Relaxed point defects in AgMg2AlTe4 (I-42m)

Each is one defect in a periodic cell, named by the atoms that it adds and removes. Nearby atoms may have rearranged, and its site needn't be the most stable one. Unless it was free, the lattice is the bulk crystal's, which may come from another functional.

One interstitial Cu atom (Ag6Al6CuMg12Te24, charge -1), relaxed in r2SCAN+rVV10:
49
Lattice="3.2011 -9.6032 -6.2068 3.2011 9.6032 -6.2068 9.6032 -3.2011 6.2068" pbc="T T T"
Mg 6.49 -3.154 -9.365
Te 7.979 -4.877 -7.761
Te 11.357 -1.497 -7.755
Te 4.951 4.959 -7.807
Te 4.928 -1.532 -7.737
Te 7.959 1.546 -7.717
Ag 3.342 3.204 -6.354
Al 6.461 -6.417 -6.281
Ag 9.607 -3.122 -6.321
Al 6.434 0.008 -6.231
Al 12.803 -0.015 -6.13
Te 4.928 -4.893 -4.782
Te 11.335 -4.698 -4.781
Te 4.912 1.534 -4.753
Te 4.926 8.001 -4.77
Te 7.957 -7.892 -4.679
Te 7.95 -1.525 -4.745
Te 14.413 -1.538 -4.732
Te 11.316 1.559 -4.683
Te 7.977 4.956 -4.713
Mg 9.747 -6.248 -3.179
Mg 3.197 0.02 -3.171
Mg 6.458 3.225 -3.171
Mg 6.441 -9.597 -3.102
Mg 3.244 -6.383 -3.145
Mg 6.425 -3.21 -3.15
Mg 12.877 -3.174 -3.117
Mg 9.637 0.002 -3.147
Te 4.731 -1.671 -1.582
Te 8.135 1.704 -1.637
Te 11.071 -8.139 -1.502
Te 8.092 -4.716 -1.524
Te 11.165 -1.656 -1.541
Te 1.697 1.673 -1.528
Te 11.039 4.589 -1.431
Ag 6.437 0.005 -0.191
Ag 12.818 -6.429 -0.082
Al 9.62 -3.159 -0.053
Ag 6.418 -6.378 0.022
Al 3.24 -3.17 -0.021
Al 8.837 2.392 0.855
Te 11.151 -4.713 1.411
Te 11.351 1.686 1.416
Te 8.11 -1.667 1.514
Cu 7.419 0.985 2.076
Mg 9.769 0.122 3.02
Mg 9.563 -6.233 3.14
Mg 6.572 -3.275 3.195
Ag 9.539 -3.281 5.995

One interstitial Cu atom (Ag6Al6CuMg12Te24, charge -3), relaxed in r2SCAN+rVV10:
49
Lattice="3.2011 -9.6032 -6.2068 3.2011 9.6032 -6.2068 9.6032 -3.2011 6.2068" pbc="T T T"
Mg 6.46 -3.123 -9.367
Te 7.996 -4.831 -7.754
Te 4.945 -1.434 -7.769
Te 4.942 4.966 -7.762
Te 11.37 -1.489 -7.724
Te 8.011 1.618 -7.669
Al 6.463 -6.393 -6.304
Ag 9.599 -3.079 -6.254
Al 6.457 0.055 -6.221
Al 12.837 0.022 -6.124
Te 4.919 -4.869 -4.831
Te 11.425 -4.602 -4.765
Te 4.897 1.573 -4.766
Te 7.944 -7.898 -4.74
Te 14.46 -1.487 -4.72
Te 7.957 -1.445 -4.7
Te 11.341 1.566 -4.673
Te 7.933 5.012 -4.688
Te 4.934 8.049 -4.734
Mg 9.807 -6.241 -3.274
Mg 3.153 -0.017 -3.257
Mg 6.424 -3.205 -3.178
Mg 6.457 3.229 -3.171
Mg 6.475 -9.556 -3.062
Mg 3.274 -6.333 -3.117
Mg 12.805 -2.941 -3.014
Mg 9.798 -0.051 -3.032
Te 8.176 -4.669 -1.719
Te 8.195 1.761 -1.66
Te 4.704 -1.669 -1.617
Te 1.724 1.707 -1.595
Te 11.082 -8.112 -1.532
Te 11.043 -1.759 -1.39
Te 11.064 4.647 -1.315
Ag 12.858 -0.054 -0.297
Ag 6.41 0.068 -0.33
Ag 12.848 -6.395 -0.139
Ag 6.559 -6.206 0
Al 3.221 -3.136 -0.007
Al 8.845 2.473 0.867
Al 8.444 -4.347 1.009
Te 11.18 -4.783 1.38
Te 11.353 1.689 1.42
Te 8.01 -1.539 1.455
Cu 7.387 1.013 1.987
Mg 9.703 0.098 2.951
Mg 9.581 -6.171 3.177
Mg 6.668 -3.233 3.178
Ag 9.603 -3.2 6.007

One interstitial Cu atom (Ag6Al6CuMg12Te24, charge -2, atomic moments summing to 0.4 μB), relaxed in r2SCAN+rVV10:
49
Lattice="3.2011 -9.6032 -6.2068 3.2011 9.6032 -6.2068 9.6032 -3.2011 6.2068" pbc="T T T"
Mg 6.472 -3.15 -9.397
Te 7.944 -4.845 -7.766
Te 4.934 -1.511 -7.757
Te 11.337 -1.495 -7.682
Te 7.963 1.551 -7.702
Te 4.933 4.947 -7.739
Ag 9.575 -3.129 -6.294
Ag 3.293 3.174 -6.333
Al 6.414 -6.365 -6.233
Al 6.426 0.015 -6.222
Al 12.804 0.009 -6.093
Te 4.858 -4.827 -4.764
Te 11.327 -4.7 -4.777
Te 4.932 8.035 -4.753
Te 7.951 -7.897 -4.701
Te 7.929 -1.51 -4.718
Te 14.431 -1.528 -4.721
Te 4.903 1.534 -4.737
Te 7.983 4.968 -4.678
Te 11.305 1.569 -4.632
Cu 10.52 -8.665 -4.062
Mg 9.72 -6.261 -3.184
Mg 3.175 0.008 -3.163
Mg 6.484 -9.582 -3.082
Mg 3.237 -6.354 -3.116
Mg 6.409 -3.212 -3.123
Mg 12.86 -3.155 -3.127
Mg 9.624 0.002 -3.099
Mg 6.433 3.247 -3.147
Te 4.714 -1.668 -1.56
Te 1.692 1.735 -1.582
Te 8.14 1.752 -1.618
Te 11.059 -8.12 -1.479
Te 8.093 -4.727 -1.528
Te 11.146 -1.686 -1.537
Te 11.059 4.64 -1.43
Ag 6.388 0.071 -0.23
Ag 12.832 -6.425 -0.116
Ag 6.428 -6.368 0.041
Al 3.239 -3.163 0.015
Al 9.619 -3.192 0.037
Al 8.747 2.351 0.934
Te 11.212 -4.788 1.417
Te 11.309 1.71 1.392
Te 8.018 -1.6 1.473
Mg 9.704 0.133 2.982
Mg 9.589 -6.221 3.167
Mg 6.582 -3.207 3.208
Ag 9.591 -3.226 5.964

One interstitial Cu atom (Ag16Al16CuMg32Te64, charge +1), relaxed in r2SCAN+rVV10:
129
Lattice="0 -12.8043 -12.4136 -12.8043 0 -12.4136 12.8043 0 -12.4136" pbc="T T T"
Te 1.507 -11.296 -32.541
Ag -3.21 -9.592 -30.996
Ag 3.161 -9.641 -31.006
Te -1.525 -11.279 -29.519
Te 4.887 -11.267 -29.545
Te 1.536 -7.916 -29.545
Mg -9.602 -12.8 -27.906
Mg 3.199 -12.787 -27.929
Mg 0.016 -9.605 -27.929
Mg 6.397 -9.604 -27.908
Mg 3.193 -6.405 -27.902
Mg -0.002 -3.204 -27.908
Te -4.738 -11.143 -26.319
Te 1.676 -11.127 -26.308
Te 8.079 -11.121 -26.314
Te -1.661 -8.066 -26.318
Te 4.727 -8.075 -26.311
Te 1.677 -4.726 -26.306
Al -3.16 -9.646 -24.884
Ag 6.4 -12.78 -24.799
Al -9.598 -9.596 -24.809
Al 3.201 -9.6 -24.816
Al 9.598 -9.595 -24.814
Ag 0.017 -6.402 -24.789
Ag 6.4 -6.399 -24.795
Al -3.211 -3.212 -24.812
Al 3.204 -3.204 -24.811
Ag -0.005 -0.002 -24.802
Ag -6.408 -6.41 -24.562
Te -8.093 -11.14 -23.311
Te -1.683 -11.122 -23.309
Te 4.721 -11.118 -23.311
Te 11.124 -11.119 -23.324
Te 1.684 -8.082 -23.308
Te 8.078 -8.078 -23.314
Te -1.667 -4.714 -23.311
Te 4.723 -4.723 -23.311
Te 1.679 -1.68 -23.322
Te -4.663 -8.144 -23.219
Cu -6.395 -6.425 -21.832
Mg 3.192 -12.78 -21.707
Mg 9.608 -12.777 -21.704
Mg -6.39 -9.715 -21.689
Mg 0.018 -9.608 -21.706
Mg 6.399 -9.592 -21.707
Mg 12.782 -9.603 -21.705
Mg -3.094 -6.415 -21.688
Mg 3.21 -6.404 -21.704
Mg 9.592 -6.399 -21.706
Mg 0.021 -3.198 -21.704
Mg 6.405 -3.211 -21.705
Mg 3.198 -0.025 -21.702
Te -7.899 -7.893 -20.152
Te -4.916 -4.908 -20.159
Te -4.855 -11.315 -20.067
Te 1.526 -11.273 -20.084
Te 7.923 -11.266 -20.099
Te -1.495 -7.951 -20.066
Te 4.878 -7.926 -20.094
Te 11.268 -7.923 -20.099
Te 1.534 -4.881 -20.098
Te 7.925 -4.879 -20.094
Te -1.51 -1.508 -20.125
Te 4.88 -1.538 -20.097
Al 6.399 -12.77 -18.595
Ag -3.189 -9.62 -18.576
Ag 3.208 -9.591 -18.577
Al 0.029 -6.404 -18.593
Al 6.401 -6.402 -18.602
Al 12.771 -6.399 -18.594
Ag -9.621 -3.181 -18.58
Ag -3.169 -3.166 -18.597
Ag 3.206 -3.21 -18.582
Ag 9.592 -3.21 -18.577
Al -0.001 0 -18.596
Al 6.403 -0.034 -18.592
Al -6.408 -6.395 -18.545
Te -1.517 -11.288 -17.089
Te 4.883 -11.263 -17.08
Te -4.873 -7.929 -17.111
Te 1.537 -7.919 -17.078
Te 7.921 -7.921 -17.097
Te -7.94 -4.866 -17.105
Te -1.538 -4.886 -17.132
Te 4.881 -4.882 -17.097
Te 11.264 -4.884 -17.079
Te -4.89 -1.536 -17.132
Te 1.523 -1.523 -17.105
Te 7.919 -1.541 -17.076
Mg 0.001 -9.6 -15.492
Mg 6.394 -9.572 -15.478
Mg -3.198 -6.396 -15.493
Mg 3.231 -6.41 -15.477
Mg 9.572 -6.394 -15.478
Mg -6.4 -3.194 -15.489
Mg -0.018 -3.198 -15.515
Mg 6.41 -3.234 -15.475
Mg -3.2 -0.017 -15.516
Mg 9.601 -0.003 -15.493
Te 1.684 -11.119 -13.887
Te -1.68 -8.074 -13.898
Te -4.729 -4.726 -13.898
Te 1.661 -4.736 -13.906
Te -8.08 -1.677 -13.894
Te -1.677 -1.676 -13.894
Te 4.737 -1.661 -13.905
Te 11.117 -1.69 -13.891
Te 4.766 -8.038 -13.819
Te 8.033 -4.774 -13.818
Al 3.16 -3.161 -12.469
Ag -0.019 -6.4 -12.38
Al -3.204 -3.202 -12.403
Ag -6.403 -0.017 -12.377
Ag 0 0.001 -12.391
Te 1.664 -8.087 -10.9
Te -1.686 -4.721 -10.896
Te -4.722 -1.684 -10.895
Te 1.683 -1.682 -10.896
Te 8.094 -1.657 -10.905
Te 4.666 -4.661 -10.811
Mg 3.091 -6.383 -9.281
Mg -0.021 -3.194 -9.294
Mg 6.389 -3.08 -9.286
Mg -3.195 -0.021 -9.292
Te 1.49 -4.852 -7.655
Te -1.53 -1.53 -7.67
Te 4.852 -1.488 -7.656
Al -0.002 0.001 -6.187
Te 1.515 -1.514 -4.676

One interstitial Cu atom (Ag16Al16CuMg32Te64, atomic moments summing to 0.5 μB), relaxed in r2SCAN+rVV10:
129
Lattice="0 -12.8043 -12.4136 -12.8043 0 -12.4136 12.8043 0 -12.4136" pbc="T T T"
Te 1.515 -11.286 -32.53
Ag -3.211 -9.599 -31.004
Ag 3.141 -9.658 -30.942
Te -1.525 -11.286 -29.531
Te 4.896 -11.285 -29.522
Te 1.514 -7.904 -29.52
Mg -9.605 -12.799 -27.914
Mg 3.194 -12.794 -27.939
Mg -6.408 -9.595 -27.9
Mg 0.006 -9.607 -27.937
Mg 6.401 -9.608 -27.904
Mg -3.217 -6.4 -27.896
Mg 3.191 -6.4 -27.901
Mg -0.006 -3.203 -27.916
Te -4.728 -11.164 -26.34
Te 1.676 -11.125 -26.325
Te 8.079 -11.131 -26.305
Te -1.653 -8.085 -26.339
Te 4.721 -8.08 -26.308
Te 1.666 -4.725 -26.302
Al -3.135 -9.681 -24.871
Ag -6.407 -12.801 -24.792
Ag 6.391 -12.802 -24.802
Al -9.596 -9.592 -24.816
Al 3.193 -9.606 -24.815
Al 9.603 -9.605 -24.814
Ag -0.011 -6.407 -24.796
Ag 6.398 -6.401 -24.8
Al 3.194 -3.198 -24.814
Ag -0.007 -0.002 -24.809
Ag -6.421 -6.41 -24.609
Te -1.645 -11.165 -23.3
Te -8.08 -11.113 -23.305
Te 4.717 -11.123 -23.313
Te 11.125 -11.126 -23.313
Te -4.672 -8.147 -23.315
Te 1.675 -8.082 -23.313
Te 8.08 -8.081 -23.315
Te -1.697 -4.728 -23.309
Te 4.718 -4.721 -23.314
Te 1.673 -1.677 -23.313
Cu -6.416 -6.43 -21.824
Mg 3.194 -12.801 -21.707
Mg -6.404 -9.585 -21.702
Mg -0.002 -9.606 -21.706
Mg 6.399 -9.601 -21.711
Mg 12.802 -9.596 -21.713
Mg -9.583 -6.4 -21.706
Mg -3.224 -6.411 -21.714
Mg 3.2 -6.404 -21.71
Mg 9.599 -6.401 -21.709
Mg -0.003 -3.209 -21.715
Mg 6.401 -3.203 -21.709
Mg 3.204 -0.002 -21.712
Te -4.885 -11.28 -20.103
Te 1.522 -11.278 -20.097
Te 7.923 -11.278 -20.105
Te -1.531 -7.924 -20.108
Te 4.877 -7.925 -20.105
Te 11.274 -7.927 -20.102
Te -4.879 -4.868 -20.068
Te 1.522 -4.88 -20.105
Te 7.921 -4.881 -20.103
Te -1.529 -1.527 -20.119
Te 4.875 -1.529 -20.101
Te -7.951 -7.949 -20.042
Al 6.389 -12.794 -18.612
Ag -3.2 -9.606 -18.601
Ag 3.199 -9.599 -18.593
Al -6.412 -6.4 -18.556
Al 0.003 -6.411 -18.612
Al 6.398 -6.403 -18.604
Al 12.79 -6.392 -18.609
Ag -3.171 -3.163 -18.55
Ag 3.199 -3.208 -18.59
Ag 9.593 -3.204 -18.589
Al -0.009 -0.004 -18.62
Al 6.408 -0.012 -18.608
Te -1.525 -11.281 -17.101
Te 4.877 -11.272 -17.101
Te -4.875 -7.929 -17.095
Te 1.526 -7.922 -17.101
Te 7.92 -7.924 -17.101
Te -7.941 -4.865 -17.095
Te -1.529 -4.896 -17.117
Te 4.878 -4.882 -17.102
Te 11.268 -4.881 -17.098
Te -4.903 -1.522 -17.115
Te 1.513 -1.521 -17.118
Te 7.919 -1.532 -17.096
Mg 0.002 -9.602 -15.5
Mg -3.196 -6.402 -15.49
Mg 3.205 -6.404 -15.487
Mg -6.406 -3.192 -15.488
Mg -0.018 -3.203 -15.525
Mg 6.4 -3.214 -15.482
Mg -3.205 -0.015 -15.525
Mg 9.6 -0.003 -15.501
Te 1.68 -11.122 -13.891
Te -1.674 -8.08 -13.89
Te 4.749 -8.051 -13.861
Te 8.039 -4.762 -13.852
Te -4.727 -4.723 -13.894
Te 1.64 -4.724 -13.926
Te -8.085 -1.67 -13.89
Te -1.685 -1.682 -13.912
Te 11.115 -1.687 -13.896
Te 4.715 -1.646 -13.927
Al 3.122 -3.128 -12.459
Ag -0.001 -6.4 -12.38
Al -3.202 -3.197 -12.399
Al 9.584 -3.215 -12.407
Ag -0.005 -0.001 -12.423
Te 1.689 -8.074 -10.893
Te -1.682 -4.72 -10.898
Te 4.654 -4.662 -10.901
Te -4.725 -1.678 -10.898
Te 8.071 -1.685 -10.901
Te 1.636 -1.641 -10.887
Mg -0.005 -3.2 -9.289
Mg 6.389 -3.211 -9.305
Mg -3.203 -0.004 -9.289
Mg 9.594 0.001 -9.302
Te 1.524 -4.882 -7.691
Te -1.531 -1.529 -7.68
Te 4.876 -1.524 -7.693
Ag 3.188 -3.189 -6.188
Al -0.005 0.001 -6.193
Te 1.516 -1.518 -4.686

One interstitial Na atom (Ag6Al6Mg12NaTe24, charge -1), relaxed in r2SCAN+rVV10:
49
Lattice="3.2011 -9.6032 -6.2068 3.2011 9.6032 -6.2068 9.6032 -3.2011 6.2068" pbc="T T T"
Mg 6.338 3.226 -9.298
Mg 6.455 -3.192 -9.21
Mg 9.467 0.118 -9.163
Te 11.359 -1.503 -7.82
Te 5.097 5.119 -7.805
Te 7.945 -4.881 -7.562
Te 4.874 -1.509 -7.636
Te 7.89 1.668 -7.613
Ag 3.346 3.464 -6.366
Ag 9.736 -3.165 -6.268
Ag 3.307 -9.466 -6.181
Al 6.421 0.038 -6.172
Al 6.412 -6.416 -6.132
Ag 3.188 -3.179 -6.119
Al 5.221 5.226 -5.056
Te 8.052 -1.477 -4.792
Te 11.323 1.533 -4.75
Te 4.921 1.646 -4.78
Te 7.943 -8.02 -4.699
Te 4.89 -4.893 -4.661
Te 11.318 -4.85 -4.681
Te 14.309 -1.52 -4.717
Te 8.073 4.839 -4.659
Te 4.811 8.051 -4.584
Mg 6.456 -3.092 -3.193
Mg 3.298 0.082 -3.181
Mg 9.613 -6.42 -3.137
Mg 9.65 0.036 -3.114
Mg 6.425 3.294 -3.072
Mg 12.821 -3.174 -3.042
Mg 9.762 6.236 -3.009
Te 4.781 -1.608 -1.732
Te 8.135 -4.651 -1.59
Te 11.169 -8.046 -1.498
Te 11.183 -1.581 -1.459
Te 1.737 1.723 -1.545
Te 8.188 1.775 -1.524
Te 11.293 4.706 -1.376
Ag 6.464 0.04 -0.292
Al 9.634 -9.592 -0.035
Ag 6.541 -6.316 -0.023
Al 9.615 -3.141 -0.032
Al 9.668 3.237 0.059
Na 4.587 -1.791 1.149
Te 11.098 -4.64 1.507
Te 8.024 -1.663 1.468
Te 11.137 1.699 1.553
Mg 9.641 -6.415 3.091
Mg 9.59 -0.011 3.088

One interstitial Na atom (Ag6Al6Mg12NaTe24, atomic moments summing to 0.4 μB), relaxed in r2SCAN+rVV10:
49
Lattice="3.2011 -9.6032 -6.2068 3.2011 9.6032 -6.2068 9.6032 -3.2011 6.2068" pbc="T T T"
Mg 6.39 3.163 -9.339
Mg 6.474 -3.262 -9.191
Te 4.863 4.852 -7.752
Te 7.974 -4.995 -7.681
Te 4.84 -1.544 -7.735
Te 11.261 -1.533 -7.74
Te 7.895 1.489 -7.727
Ag 9.615 -3.23 -6.271
Al 6.442 -6.471 -6.171
Al 6.354 -0.035 -6.229
Ag 9.524 3.145 -6.161
Al 6.374 6.346 -6.216
Al 13.81 -5.395 -5.327
Te 7.884 -1.602 -4.801
Te 4.794 1.494 -4.786
Te 8.036 -7.934 -4.672
Te 4.871 -4.931 -4.737
Te 14.281 -1.525 -4.737
Te 11.272 1.485 -4.744
Te 7.882 4.872 -4.693
Te 4.888 7.864 -4.677
Te 11.254 -4.809 -4.634
Mg 6.355 -3.203 -3.15
Mg 9.478 -0.017 -3.191
Mg 6.379 3.074 -3.158
Mg 6.409 -9.592 -3.132
Mg 3.158 -0.011 -3.132
Mg 12.744 -3.122 -3.023
Mg 9.504 -6.242 -2.936
Te 8.113 1.699 -1.662
Te 11.011 4.621 -1.696
Te 11.129 -8.086 -1.563
Te 4.634 -1.742 -1.559
Te 11.037 -1.603 -1.504
Te 7.948 -4.643 -1.391
Te 1.675 1.489 -1.31
Ag 6.379 -0.011 -0.352
Ag 12.778 0.019 -0.062
Al 9.579 -9.604 -0.05
Ag 12.794 -6.427 -0.02
Al 9.566 -3.124 0.023
Ag 12.571 6.123 0.079
Na 8.157 1.739 1.236
Te 11.094 -4.717 1.443
Te 8.083 -1.543 1.513
Te 11.208 1.654 1.588
Mg 9.619 -6.437 3.044
Mg 6.385 -3.141 3.038
Mg 9.776 -0.114 3.283

One interstitial Na atom (Ag16Al16Mg32NaTe64, charge +1), relaxed in r2SCAN+rVV10:
129
Lattice="0 -12.8043 -12.4136 -12.8043 0 -12.4136 12.8043 0 -12.4136" pbc="T T T"
Mg -3.188 -12.794 -34.129
Te 1.535 -11.274 -32.522
Al -6.385 -12.802 -31.043
Al 0.008 -12.802 -31.026
Ag -3.186 -9.603 -31.022
Al -0.024 -6.404 -30.992
Te -1.513 -11.277 -29.529
Te 4.891 -11.27 -29.53
Te 1.534 -7.919 -29.53
Mg -6.368 -9.625 -27.962
Mg 3.207 -12.796 -27.924
Mg 0.012 -9.606 -27.923
Mg 6.41 -9.595 -27.913
Mg -3.179 -6.435 -27.944
Mg 3.21 -6.399 -27.915
Te -4.722 -11.135 -26.325
Te 1.688 -11.122 -26.317
Te 8.092 -11.115 -26.316
Te -1.665 -8.078 -26.309
Te 4.738 -8.069 -26.315
Te 1.692 -4.717 -26.315
Ag -6.389 -12.797 -24.793
Ag 0.01 -12.796 -24.811
Ag 6.412 -12.787 -24.807
Al -3.194 -9.615 -24.845
Al 3.212 -9.595 -24.825
Ag 0.019 -6.395 -24.806
Ag 6.412 -6.393 -24.803
Al -3.161 -3.166 -24.809
Ag -0.009 -0.011 -24.761
Te -8.053 -11.075 -23.315
Te -1.676 -11.111 -23.325
Te 4.731 -11.117 -23.325
Te 11.139 -11.103 -23.312
Te -4.737 -8.083 -23.327
Te 1.692 -8.076 -23.325
Te 8.09 -8.075 -23.321
Na -7.861 -7.863 -23.288
Te -1.663 -4.717 -23.326
Te 4.733 -4.715 -23.32
Te 1.707 -1.666 -23.313
Mg -9.591 -12.789 -21.706
Mg 3.212 -12.792 -21.723
Mg -12.789 -9.597 -21.703
Mg 0.016 -9.593 -21.723
Mg 6.411 -9.599 -21.721
Mg -3.189 -6.383 -21.721
Mg 3.21 -6.395 -21.722
Mg -6.379 -3.19 -21.719
Mg 0.015 -3.188 -21.716
Mg -6.236 -9.736 -21.562
Te 1.533 -11.273 -20.119
Te 7.938 -11.273 -20.117
Te -7.912 -7.917 -20.147
Te -1.514 -7.912 -20.13
Te 4.888 -7.919 -20.121
Te 11.294 -7.914 -20.115
Te -4.861 -4.864 -20.115
Te 1.539 -4.864 -20.118
Te 7.939 -4.869 -20.113
Te -1.512 -1.515 -20.115
Te 4.899 -1.508 -20.118
Te -4.754 -11.353 -20.006
Al 0.017 -12.79 -18.617
Ag -9.596 -9.598 -18.607
Ag 3.212 -9.593 -18.619
Ag -3.142 -9.547 -18.551
Al -6.378 -6.38 -18.616
Al 0.007 -6.383 -18.632
Al 6.411 -6.396 -18.633
Ag -3.185 -3.187 -18.6
Ag 3.211 -3.182 -18.612
Ag 9.606 -3.201 -18.6
Ag -9.551 -3.147 -18.556
Al 6.408 -0.022 -18.579
Te -1.503 -11.283 -17.102
Te 4.887 -11.279 -17.136
Te -4.879 -7.911 -17.111
Te 1.527 -7.917 -17.136
Te 7.93 -7.922 -17.132
Te -7.911 -4.882 -17.113
Te -1.515 -4.875 -17.121
Te 4.889 -4.872 -17.133
Te 11.276 -4.87 -17.094
Te -4.875 -1.52 -17.122
Te 1.534 -1.518 -17.115
Te 7.939 -1.529 -17.095
Mg 3.183 -6.367 -15.551
Mg -3.191 -12.793 -15.499
Mg -0.011 -9.567 -15.528
Mg -3.187 -6.389 -15.506
Mg -12.791 -3.197 -15.499
Mg -6.389 -3.192 -15.508
Mg 0 -3.19 -15.519
Mg 6.379 -3.182 -15.528
Mg -9.566 -0.015 -15.529
Mg -3.188 -0.005 -15.521
Te 4.711 -8.094 -13.953
Te 8.169 -4.642 -13.993
Te 1.634 -11.174 -13.943
Te -1.661 -8.061 -13.891
Te -4.719 -4.721 -13.906
Te 1.672 -4.726 -13.91
Te -8.059 -1.664 -13.894
Te -1.666 -1.668 -13.904
Te 4.732 -1.67 -13.894
Te 11.153 -1.655 -13.901
Ag 6.516 -6.273 -12.6
Al 3.134 -9.673 -12.489
Al -3.192 -9.59 -12.405
Ag 0.013 -6.394 -12.376
Al -9.587 -3.194 -12.407
Al -3.193 -3.196 -12.421
Al 3.191 -3.196 -12.43
Te 1.733 -8.06 -10.899
Te -1.678 -4.716 -10.909
Te 4.721 -4.739 -10.906
Te -4.712 -1.679 -10.909
Te 1.694 -1.679 -10.911
Te 8.09 -1.668 -10.914
Mg -3.198 -6.396 -9.304
Mg -6.391 -3.199 -9.304
Mg -0.028 -3.163 -9.327
Mg -3.16 -0.027 -9.325
Mg 3.069 -6.242 -9.143
Te -1.517 -1.518 -7.679
Te 4.893 -1.519 -7.716
Te 1.446 -4.759 -7.593
Te 1.523 -1.508 -4.688

One interstitial F atom (Ag6Al6FMg12Te24, charge +1), loosely relaxed in r2SCAN+rVV10:
49
Lattice="3.2011 -9.6032 -6.2068 3.2011 9.6032 -6.2068 9.6032 -3.2011 6.2068" pbc="T T T"
Mg 6.434 -3.338 -9.3
Mg 9.122 0.229 -8.988
Te 11.056 -1.431 -7.784
Te 8.041 -4.973 -7.696
Te 4.584 5.19 -7.67
Te 4.865 -1.803 -7.57
F 7.753 0.208 -7.395
Al 12.618 -0.029 -6.253
Al 6.656 -6.628 -6.233
Ag 9.752 -3.315 -6.191
Al 6.575 -0.364 -6.213
Ag 3.329 3.16 -6.199
Ag 3.145 -3.406 -5.958
Te 5.162 1.455 -4.921
Te 11.107 1.628 -4.852
Te 14.173 -1.536 -4.763
Te 7.816 4.967 -4.769
Te 7.945 -8.132 -4.555
Te 5.197 -4.986 -4.581
Te 11.359 -4.962 -4.636
Te 8.078 -1.701 -4.595
Te 4.762 8.022 -4.599
Mg 2.483 -5.779 -3.536
Mg 3.388 0.082 -3.207
Mg 9.671 -6.511 -3.099
Mg 9.682 0.006 -3.091
Mg 6.513 3.136 -3.145
Mg 12.883 -3.32 -2.999
Mg 6.536 -3.133 -2.842
Te 4.81 -6.772 -2.412
Te 8.321 -4.693 -1.478
Te 11.26 -1.657 -1.503
Te 4.726 -1.617 -1.457
Te 1.781 1.619 -1.504
Te 8.124 1.63 -1.478
Te 10.956 4.877 -1.49
Te 11.149 -8.175 -1.405
Ag 6.365 -6.11 -0.143
Al 9.759 -3.144 0.035
Al 3.084 -3.034 0.021
Al 9.647 3.165 0.012
Ag 6.49 -0.034 0.073
Te 8.16 -1.719 1.549
Te 11.166 1.596 1.489
Te 11.204 -4.702 1.577
Mg 9.334 -6.184 3.018
Mg 6.247 -3.081 3.054
Mg 9.66 -0.03 3.158
Ag 9.581 -3.168 6.171
